Relaxed point defects in Ca5Al2Si2N8 (Pbcn)

Each is one defect in a periodic cell, named by the atoms that it adds and removes. Nearby atoms may have rearranged, and its site needn't be the most stable one. Unless it was free, the lattice is the bulk crystal's, which may come from another functional.

As in place of one Si atom (Al16AsCa40N64Si15, charge -1), loosely relaxed in r2SCAN:
136
Lattice="9.2255 -6.1406 0 9.2255 6.1406 0 0 0 15.4479" pbc="T T T"
N 10.523 -3.143 0.075
N 3.307 -0.057 0.071
N 12.533 -0.085 0.074
N 10.525 2.989 0.079
Si 9.158 -3.633 1.075
Ca 1.314 -0.793 1.118
Si 4.655 -0.556 1.087
Si 13.883 -0.589 1.088
Si 9.162 2.504 1.088
Ca 12.515 -3.854 1.169
Ca 10.522 -0.781 1.166
Ca 12.519 2.279 1.168
N 8.817 -5.272 1.373
N 4.998 -2.19 1.353
N 14.251 -2.218 1.384
N 8.802 0.876 1.396
Ca 6.388 -4.1 1.543
Ca 7.393 -1.018 1.574
Ca 16.617 -1.029 1.588
Ca 6.428 2.038 1.604
N 9.05 -2.586 2.455
N 13.977 0.417 2.488
N 4.768 0.454 2.497
N 9.047 3.535 2.482
N 11.702 -3.946 3.586
N 2.077 -0.859 3.584
N 11.289 -0.869 3.643
N 11.734 2.2 3.594
Al 10.528 -2.544 3.667
Al 3.272 0.544 3.695
Al 12.494 0.524 3.684
Al 10.552 3.602 3.659
Ca 9.325 -5.398 3.755
Ca 4.607 -2.226 3.839
N 6.527 -3.793 3.911
Ca 13.799 -2.222 3.881
Ca 9.238 0.831 3.886
Al 7.831 -2.507 3.976
Al 15.183 0.596 4.028
Al 7.874 3.633 4.047
N 7.176 -0.791 4.101
N 16.417 -0.787 4.095
Al 5.943 0.567 4.063
N 6.642 2.273 4.114
N 9.316 -2.69 5.203
N 4.437 0.456 5.24
N 13.701 0.471 5.23
N 9.381 3.488 5.218
Ca 1.871 -1.112 6.147
Ca 11.995 1.996 6.13
Ca 11.838 -4.06 6.223
As 8.601 -4.097 6.257
N 4.165 -2.198 6.32
N 13.422 -2.184 6.319
Ca 11.008 -1.142 6.267
N 9.648 0.85 6.346
N 9.848 -5.393 6.421
Ca 17.144 -0.794 6.546
Ca 5.845 -3.849 6.619
Ca 7.944 -0.827 6.583
Si 4.555 -0.569 6.64
Si 13.786 -0.56 6.633
Ca 5.869 2.289 6.575
Si 9.275 2.482 6.636
N 5.931 -0.108 7.639
N 7.926 2.992 7.642
N 7.961 -3.154 7.745
N 15.14 -0.101 7.671
N 3.341 0.077 7.833
N 12.56 0.136 7.799
N 10.526 3.149 7.8
N 10.74 -2.861 8.028
Si 9.284 -2.491 8.802
Si 4.703 0.56 8.826
Si 13.913 0.592 8.826
Ca 1.314 0.87 8.829
Si 9.176 3.654 8.811
Ca 12.658 -2.256 8.949
Ca 10.534 0.748 8.892
Ca 12.551 3.859 8.889
N 8.791 -0.862 9.125
N 5.106 2.181 9.138
N 14.283 2.222 9.131
N 8.806 5.281 9.127
Ca 6.511 -2.028 9.35
Ca 7.427 1.048 9.3
Ca 6.467 4.122 9.329
Ca 16.648 1.049 9.352
N 9.063 -3.49 10.248
N 4.807 -0.456 10.232
N 14.023 -0.411 10.242
N 9.066 2.637 10.22
N 2.094 0.848 11.341
N 11.308 0.847 11.332
N 11.776 3.917 11.335
Al 10.589 -3.602 11.382
N 11.805 -2.223 11.384
Al 3.291 -0.539 11.389
Al 12.515 -0.534 11.412
Al 10.572 2.53 11.39
Ca 9.23 -0.865 11.576
Ca 4.63 2.214 11.593
Ca 13.856 2.221 11.586
Ca 9.275 5.313 11.564
Al 7.909 -3.608 11.795
Al 5.965 -0.541 11.79
Al 15.192 -0.538 11.794
Al 7.898 2.533 11.781
N 6.701 -2.223 11.878
N 7.163 0.849 11.86
N 16.393 0.848 11.868
N 6.69 3.914 11.857
N 9.413 -3.511 12.961
N 4.455 -0.441 12.961
N 13.684 -0.439 12.964
N 9.404 2.627 12.955
Ca 11.048 1.043 13.849
Ca 1.829 1.059 13.84
Ca 12.02 -2.025 13.855
Ca 12.027 4.116 13.85
N 4.191 2.215 14.044
N 9.646 -0.853 14.056
N 13.415 2.206 14.056
N 9.667 5.278 14.05
Ca 5.909 -2.281 14.286
Ca 7.923 0.787 14.28
Ca 17.156 0.776 14.282
Si 9.289 3.65 14.35
Ca 5.914 3.847 14.288
Si 9.286 -2.485 14.351
Si 4.556 0.591 14.355
Si 13.782 0.578 14.361
N 7.92 -2.982 15.35
N 5.909 0.109 15.373
N 15.134 0.077 15.37
N 7.928 3.166 15.361

As in place of one Si atom (Al16AsCa40N64Si15, charge -3), loosely relaxed in r2SCAN:
136
Lattice="9.2255 -6.1406 0 9.2255 6.1406 0 0 0 15.4479" pbc="T T T"
N 10.531 -3.156 0.048
N 3.306 -0.059 0.077
N 12.552 -0.067 0.088
N 10.532 2.99 0.086
Si 9.169 -3.622 1.067
Ca 10.533 -0.775 1.139
Si 13.911 -0.565 1.096
Si 4.66 -0.549 1.092
Si 9.168 2.503 1.095
Ca 12.525 -3.833 1.179
Ca 1.305 -0.74 1.201
Ca 12.538 2.301 1.176
N 8.802 -5.248 1.385
N 5.02 -2.183 1.355
N 14.277 -2.199 1.374
N 8.802 0.875 1.392
Ca 6.443 -4.079 1.595
Ca 7.387 -1.025 1.606
Ca 16.634 -0.999 1.64
Ca 6.439 2.047 1.625
N 9.062 -2.544 2.405
N 4.77 0.47 2.49
N 14.062 0.456 2.484
N 9.052 3.531 2.484
N 11.74 -3.901 3.521
N 2.121 -0.888 3.548
N 11.406 -0.833 3.454
Al 10.563 -2.465 3.624
N 11.779 2.214 3.595
Al 3.252 0.565 3.685
Al 12.56 0.554 3.654
Al 10.567 3.591 3.652
Ca 4.648 -2.189 3.849
Ca 13.787 -2.208 3.868
Ca 9.296 0.722 3.892
Ca 9.216 -5.19 3.971
N 6.629 -3.811 3.972
Al 7.932 -2.481 4.049
N 7.125 -0.804 4.078
N 16.414 -0.824 4.112
Al 5.927 0.574 4.065
Al 15.231 0.591 4.066
N 6.634 2.272 4.121
Al 7.89 3.609 4.056
N 9.454 -2.463 5.113
N 4.419 0.458 5.236
N 13.722 0.467 5.236
N 9.398 3.456 5.217
Ca 11.695 -3.985 6.145
Ca 1.908 -1.143 6.083
Ca 12.014 1.982 6.134
N 9.963 -5.473 6.226
N 4.185 -2.196 6.32
N 13.373 -2.192 6.287
Ca 10.974 -1.157 6.266
N 9.681 0.838 6.33
Ca 7.959 -0.844 6.535
Ca 5.892 -3.809 6.569
Si 4.546 -0.558 6.646
Si 13.757 -0.582 6.636
Ca 5.815 2.28 6.577
Si 9.291 2.454 6.635
Ca 7.878 5.227 6.589
As 8.462 -4.562 6.827
N 5.92 -0.079 7.639
N 7.931 2.929 7.65
N 7.883 -2.932 7.701
N 15.084 -0.221 7.718
N 3.336 0.053 7.847
N 12.537 0.132 7.799
N 10.527 3.119 7.816
N 10.706 -2.874 8.068
Ca 1.239 0.818 8.735
Si 9.232 -2.469 8.796
Si 4.687 0.563 8.829
Si 13.899 0.563 8.826
Si 9.174 3.6 8.833
Ca 12.641 -2.272 8.928
Ca 10.532 0.738 8.901
Ca 12.544 3.857 8.869
N 14.267 2.198 9.124
N 8.802 -0.828 9.19
N 5.089 2.183 9.154
N 8.785 5.199 9.189
Ca 6.487 -2.022 9.34
Ca 7.414 1.03 9.297
Ca 16.628 1.027 9.34
Ca 6.46 4.108 9.352
N 9.016 -3.487 10.244
N 4.799 -0.442 10.247
N 9.068 2.568 10.234
N 14.009 -0.411 10.269
Al 10.566 -3.614 11.346
N 2.075 0.836 11.35
N 11.772 3.906 11.336
N 11.797 -2.239 11.389
Al 12.51 -0.551 11.423
Al 3.275 -0.544 11.385
N 11.32 0.843 11.363
Al 10.57 2.518 11.401
Ca 9.221 -0.877 11.579
Ca 4.616 2.204 11.595
Ca 13.842 2.206 11.576
Ca 9.261 5.326 11.57
Al 7.887 -3.616 11.793
Al 5.95 -0.548 11.802
Al 15.185 -0.546 11.809
Al 7.895 2.516 11.793
N 6.675 -2.233 11.898
N 7.144 0.842 11.897
N 16.383 0.837 11.911
N 6.692 3.906 11.87
N 9.405 -3.51 12.945
N 13.679 -0.454 12.982
N 4.435 -0.442 12.967
N 9.405 2.625 12.966
Ca 1.824 1.06 13.832
Ca 12.021 -2.033 13.852
Ca 11.056 1.044 13.857
Ca 12.019 4.126 13.864
N 4.194 2.215 14.046
N 13.409 2.207 14.049
N 9.658 -0.855 14.051
N 9.667 5.278 14.053
Si 9.287 -2.489 14.336
Ca 5.907 -2.29 14.296
Ca 7.927 0.778 14.297
Ca 17.161 0.781 14.302
Ca 5.918 3.852 14.31
Si 4.551 0.59 14.36
Si 13.789 0.582 14.365
Si 9.293 3.653 14.362
N 7.922 -2.98 15.328
N 5.908 0.111 15.37
N 15.149 0.091 15.363
N 7.933 3.163 15.366

As in place of one Si atom (Al16AsCa40N64Si15, charge -2, atomic moments summing to 0.5 μB), loosely relaxed in r2SCAN:
136
Lattice="9.2255 -6.1406 0 9.2255 6.1406 0 0 0 15.4479" pbc="T T T"
N 10.522 -3.154 0.079
N 3.311 -0.061 0.084
N 12.531 -0.094 0.085
N 10.526 2.987 0.084
Si 9.161 -3.643 1.088
Ca 1.313 -0.784 1.139
Si 4.664 -0.567 1.092
Si 13.887 -0.595 1.095
Si 9.163 2.497 1.09
Ca 12.521 -3.859 1.171
Ca 10.52 -0.795 1.182
Ca 12.522 2.277 1.179
N 8.81 -5.279 1.373
N 5.012 -2.203 1.356
N 14.258 -2.225 1.386
N 8.804 0.868 1.4
Ca 6.403 -4.112 1.574
Ca 7.393 -1.035 1.615
Ca 16.622 -1.029 1.613
Ca 6.435 2.032 1.618
N 9.054 -2.602 2.472
N 4.799 0.435 2.503
N 13.983 0.404 2.499
N 9.045 3.523 2.485
N 2.133 -0.909 3.533
N 11.743 -3.947 3.55
N 11.287 -0.889 3.649
N 11.739 2.174 3.597
Al 10.563 3.579 3.644
Al 10.533 -2.573 3.688
Al 3.285 0.528 3.687
Al 12.496 0.502 3.696
Ca 9.331 -5.382 3.822
N 6.531 -3.816 3.944
Ca 4.616 -2.232 3.851
Ca 13.798 -2.235 3.885
Ca 9.253 0.826 3.904
Al 7.854 -2.548 4.036
N 7.187 -0.819 4.122
N 16.404 -0.817 4.103
Al 5.958 0.548 4.077
Al 15.186 0.575 4.051
N 6.659 2.251 4.125
Al 7.884 3.618 4.063
N 9.337 -2.779 5.234
N 4.444 0.444 5.239
N 13.698 0.453 5.239
N 9.4 3.458 5.209
Ca 1.924 -1.175 6.102
N 9.989 -5.491 6.179
Ca 11.829 -4.064 6.187
Ca 12.024 1.976 6.155
N 4.197 -2.196 6.34
N 13.412 -2.195 6.32
Ca 10.989 -1.16 6.266
As 8.654 -4.213 6.422
N 9.671 0.842 6.35
Ca 5.904 -3.827 6.612
Ca 7.922 -0.805 6.587
Ca 17.184 -0.763 6.562
Si 13.78 -0.574 6.643
Ca 5.869 2.298 6.584
Si 9.291 2.471 6.638
Si 4.562 -0.558 6.656
N 7.938 2.98 7.642
N 7.849 -2.91 7.733
N 5.925 -0.059 7.654
N 15.127 -0.125 7.686
N 3.342 0.08 7.841
N 12.551 0.12 7.805
N 10.535 3.139 7.809
N 10.687 -2.856 8.027
Ca 10.485 -5.27 8.727
Si 9.225 -2.436 8.794
Si 4.692 0.588 8.834
Si 13.907 0.584 8.83
Si 9.179 3.652 8.811
Ca 12.624 -2.259 8.941
Ca 10.543 0.762 8.904
Ca 12.546 3.871 8.89
N 14.264 2.216 9.137
N 8.804 5.276 9.119
N 8.816 -0.795 9.195
N 5.09 2.21 9.152
Ca 7.421 1.065 9.316
Ca 16.662 1.105 9.269
Ca 6.465 4.143 9.322
Ca 6.475 -1.992 9.364
N 9.03 -3.464 10.237
N 4.794 -0.419 10.249
N 9.067 2.645 10.231
N 14.007 -0.416 10.252
N 2.067 0.847 11.338
N 11.779 3.917 11.339
Al 10.563 -3.603 11.36
N 11.789 -2.228 11.387
Al 3.274 -0.53 11.389
Al 12.506 -0.541 11.418
N 11.312 0.853 11.355
Al 10.571 2.535 11.4
Ca 9.255 5.342 11.542
Ca 9.224 -0.864 11.585
Ca 4.623 2.223 11.592
Ca 13.848 2.214 11.583
Al 7.889 -3.602 11.788
Al 5.95 -0.53 11.807
Al 15.185 -0.532 11.793
Al 7.896 2.541 11.792
N 6.681 -2.215 11.901
N 7.147 0.863 11.885
N 16.381 0.854 11.868
N 6.694 3.925 11.863
N 9.397 -3.512 12.96
N 4.434 -0.438 12.97
N 13.679 -0.45 12.974
N 9.405 2.623 12.963
Ca 1.826 1.057 13.829
Ca 12.012 -2.032 13.856
Ca 11.044 1.039 13.858
Ca 12.022 4.115 13.852
N 9.663 5.277 14.047
N 9.649 -0.86 14.069
N 4.189 2.214 14.053
N 13.406 2.199 14.062
Ca 5.908 -2.291 14.3
Ca 7.923 0.777 14.292
Ca 17.151 0.776 14.288
Ca 5.913 3.846 14.294
Si 9.282 -2.492 14.357
Si 4.552 0.588 14.364
Si 13.776 0.571 14.368
Si 9.289 3.65 14.354
N 7.92 -2.985 15.363
N 5.91 0.099 15.373
N 15.132 0.075 15.376
N 7.929 3.159 15.363

As in place of one Si atom (Al32AsCa80N128Si31, charge +1), relaxed in r2SCAN:
272
Lattice="9.2255 -12.2812 0 9.2255 12.2812 0 0 0 15.4479" pbc="T T T"
N 10.527 -9.296 0.086
N 12.541 -6.229 0.079
N 10.527 -3.155 0.08
N 3.315 -0.09 0.079
N 12.542 -0.086 0.083
N 10.525 2.982 0.082
N 12.542 6.052 0.08
N 10.526 9.116 0.078
Si 9.168 -9.791 1.088
Ca 10.528 -6.906 1.149
Si 9.17 -3.642 1.091
Ca 1.308 -0.795 1.141
Si 4.671 -0.577 1.094
Si 13.899 -0.575 1.094
Si 9.168 2.493 1.093
Si 4.672 5.563 1.091
Si 13.898 5.565 1.093
Si 9.168 8.629 1.091
Ca 3.314 -3.849 1.158
Ca 12.538 -3.845 1.157
Ca 10.53 -0.774 1.16
Ca 3.319 2.29 1.157
Ca 12.536 2.296 1.159
Ca 10.529 5.362 1.158
N 8.802 -11.425 1.38
N 8.798 -5.272 1.391
N 5.042 -2.205 1.398
N 14.27 -2.205 1.395
N 8.797 0.864 1.398
N 5.042 3.933 1.394
N 14.271 3.936 1.399
N 8.796 7.002 1.397
Ca 7.405 -7.18 1.585
Ca 6.438 -4.115 1.598
Ca 16.621 -1.06 1.582
Ca 7.405 -1.046 1.599
Ca 6.439 2.023 1.598
Ca 15.658 2.02 1.592
Ca 7.403 5.091 1.599
Ca 6.436 8.159 1.597
N 9.053 -8.786 2.505
N 4.782 -5.696 2.496
N 14.012 -5.702 2.497
N 9.056 -2.63 2.499
N 4.78 0.443 2.498
N 14.016 0.442 2.5
N 9.054 3.51 2.499
N 9.054 9.651 2.493
Al 10.582 -8.668 3.635
N 11.296 -6.981 3.592
N 11.769 -3.911 3.6
N 2.065 -0.844 3.598
N 11.302 -0.841 3.6
N 2.536 2.221 3.627
N 11.769 2.229 3.598
N 11.3 5.295 3.6
N 11.768 8.368 3.602
Al 12.503 -5.595 3.658
Al 10.567 -2.524 3.664
Al 3.273 0.535 3.666
Al 12.504 0.544 3.665
Al 10.563 3.612 3.664
Al 12.499 6.683 3.664
Al 10.562 9.748 3.661
Ca 9.221 -11.49 3.797
Ca 9.227 -5.268 3.849
Ca 4.619 -2.225 3.861
Ca 13.84 -2.22 3.86
Ca 9.227 0.849 3.864
Ca 4.639 3.926 3.858
Ca 13.818 3.929 3.861
Ca 9.226 6.982 3.862
Al 7.864 -8.661 4.035
N 7.153 -6.977 4.119
Al 5.947 -5.594 4.057
N 6.687 -3.912 4.132
Al 7.89 -2.526 4.063
N 7.154 -0.843 4.128
N 16.386 -0.848 4.122
Al 5.952 0.541 4.06
Al 15.18 0.536 4.064
N 6.684 2.227 4.13
Al 7.889 3.611 4.063
N 7.149 5.293 4.132
Al 5.951 6.681 4.062
N 6.683 8.365 4.129
Al 7.889 9.745 4.055
N 15.933 2.213 4.154
N 9.385 -8.681 5.221
N 4.443 -5.702 5.23
N 13.661 -5.705 5.229
N 9.401 -2.625 5.23
N 4.445 0.436 5.229
N 13.67 0.446 5.233
N 9.399 3.511 5.231
N 9.397 9.655 5.23
Ca 11.08 -7.143 6.102
Ca 12.02 -4.103 6.126
Ca 1.852 -1.079 6.128
Ca 11.052 -1.043 6.126
Ca 2.856 2.02 6.13
Ca 12.001 2.024 6.122
Ca 11.049 5.092 6.128
Ca 12.019 8.154 6.13
N 9.665 -11.466 6.278
N 9.66 -5.269 6.326
N 4.178 -2.204 6.332
N 13.419 -2.205 6.331
N 9.654 0.863 6.333
N 4.194 3.933 6.333
N 13.401 3.935 6.331
N 9.657 7.006 6.33
As 9.276 -9.801 6.609
Ca 7.917 -6.871 6.554
Ca 15.142 -3.855 6.57
Ca 5.911 -3.839 6.571
Si 9.288 -3.64 6.635
Ca 7.926 -0.777 6.568
Ca 17.121 -0.818 6.56
Si 4.56 -0.578 6.636
Si 13.781 -0.575 6.635
Ca 5.939 2.293 6.57
Ca 15.098 2.286 6.57
Si 9.285 2.493 6.635
Ca 7.929 5.365 6.57
Si 4.563 5.564 6.637
Si 13.778 5.563 6.635
Si 9.286 8.634 6.633
N 5.911 -6.232 7.649
N 7.929 -3.16 7.647
N 5.913 -0.09 7.649
N 15.141 -0.087 7.647
N 7.932 2.983 7.65
N 5.917 6.053 7.647
N 7.928 9.128 7.644
N 7.9 -9.292 7.673
N 10.529 -9.128 7.83
N 12.543 -6.057 7.805
N 10.527 -2.98 7.806
N 3.313 0.091 7.804
N 12.543 0.087 7.806
N 10.524 3.156 7.805
N 12.54 6.227 7.806
N 10.528 9.298 7.802
Si 4.671 -5.566 8.818
Si 13.9 -5.568 8.818
Si 9.169 -2.494 8.818
Si 4.675 0.575 8.818
Si 13.898 0.575 8.818
Si 9.171 3.646 8.82
Si 9.172 9.787 8.814
Si 9.166 -8.622 8.867
Ca 10.534 -5.354 8.885
Ca 3.319 -2.305 8.889
Ca 12.538 -2.295 8.885
Ca 10.53 0.774 8.885
Ca 12.528 3.845 8.884
Ca 3.342 3.856 8.891
Ca 10.531 6.917 8.884
Ca 1.332 0.748 8.956
N 8.8 -7.003 9.129
N 5.048 -3.938 9.12
N 14.267 -3.939 9.122
N 8.797 -0.866 9.12
N 5.045 2.205 9.118
N 14.268 2.206 9.119
N 8.802 5.276 9.122
N 8.809 11.422 9.111
Ca 6.411 -8.159 9.341
Ca 7.397 -5.088 9.33
Ca 6.439 -2.025 9.327
Ca 15.66 -2.038 9.334
Ca 7.406 1.044 9.329
Ca 6.451 4.114 9.329
Ca 7.407 7.184 9.323
Ca 16.612 1.02 9.36
N 9.056 -9.668 10.227
N 9.055 -3.513 10.222
N 4.785 -0.441 10.223
N 14.017 -0.44 10.223
N 9.056 2.628 10.223
N 4.785 5.692 10.219
N 14.012 5.7 10.224
N 9.053 8.776 10.221
N 11.765 -8.367 11.312
N 11.297 -5.298 11.322
N 2.541 -2.228 11.32
N 11.77 -2.229 11.322
N 2.073 0.84 11.33
N 11.305 0.844 11.321
N 11.769 3.911 11.322
N 11.299 6.982 11.319
Al 10.568 -9.752 11.403
Al 12.501 -6.682 11.388
Al 10.565 -3.611 11.39
Al 3.28 -0.546 11.396
Al 12.503 -0.544 11.39
Al 10.565 2.526 11.39
Al 12.501 5.597 11.389
Al 10.565 8.666 11.388
Ca 9.227 -6.97 11.611
Ca 4.616 -3.923 11.59
Ca 13.838 -3.923 11.591
Ca 9.229 -0.847 11.59
Ca 4.624 2.216 11.592
Ca 13.828 2.217 11.593
Ca 9.229 5.286 11.59
Ca 9.223 11.407 11.606
Al 7.887 -9.754 11.798
N 6.689 -8.366 11.848
Al 5.952 -6.681 11.792
Al 7.891 -3.612 11.789
Al 5.954 -0.545 11.788
Al 15.177 -0.545 11.793
Al 7.89 2.526 11.788
Al 5.951 5.594 11.786
N 7.154 6.98 11.848
Al 7.888 8.664 11.788
N 7.158 -5.298 11.854
N 6.687 -2.23 11.852
N 15.915 -2.227 11.854
N 7.153 0.842 11.852
N 16.384 0.839 11.858
N 6.685 3.909 11.853
N 9.4 -9.649 12.958
N 9.401 -3.509 12.954
N 4.444 -0.443 12.956
N 13.667 -0.441 12.955
N 9.399 2.628 12.954
N 4.441 5.699 12.952
N 13.668 5.698 12.954
N 9.399 8.769 12.951
Ca 2.79 -2.029 13.848
Ca 11.05 7.183 13.848
Ca 12.018 -8.166 13.851
Ca 11.052 -5.091 13.852
Ca 12.016 -2.023 13.851
Ca 1.824 1.043 13.856
Ca 11.051 1.047 13.851
Ca 12.013 4.115 13.852
N 9.655 -7.002 14.065
N 4.186 -3.936 14.056
N 13.41 -3.937 14.057
N 9.658 -0.863 14.056
N 4.183 2.204 14.057
N 13.411 2.207 14.058
N 9.656 5.275 14.057
N 9.655 11.412 14.061
Ca 7.925 -5.357 14.294
Ca 5.916 -2.293 14.292
Ca 15.14 -2.298 14.29
Ca 7.925 0.775 14.293
Ca 17.15 0.775 14.293
Ca 5.918 3.843 14.291
Ca 15.14 3.846 14.29
Ca 7.924 6.912 14.289
Si 9.286 -8.633 14.363
Si 4.556 -5.565 14.358
Si 13.781 -5.567 14.358
Si 9.287 -2.491 14.358
Si 4.556 0.575 14.359
Si 13.781 0.577 14.36
Si 9.285 3.645 14.359
Si 9.285 9.781 14.358
N 7.929 -9.122 15.374
N 5.914 -6.054 15.37
N 7.929 -2.98 15.37
N 5.912 0.087 15.373
N 15.139 0.088 15.37
N 7.928 3.157 15.371
N 5.912 6.224 15.369
N 7.928 9.292 15.368
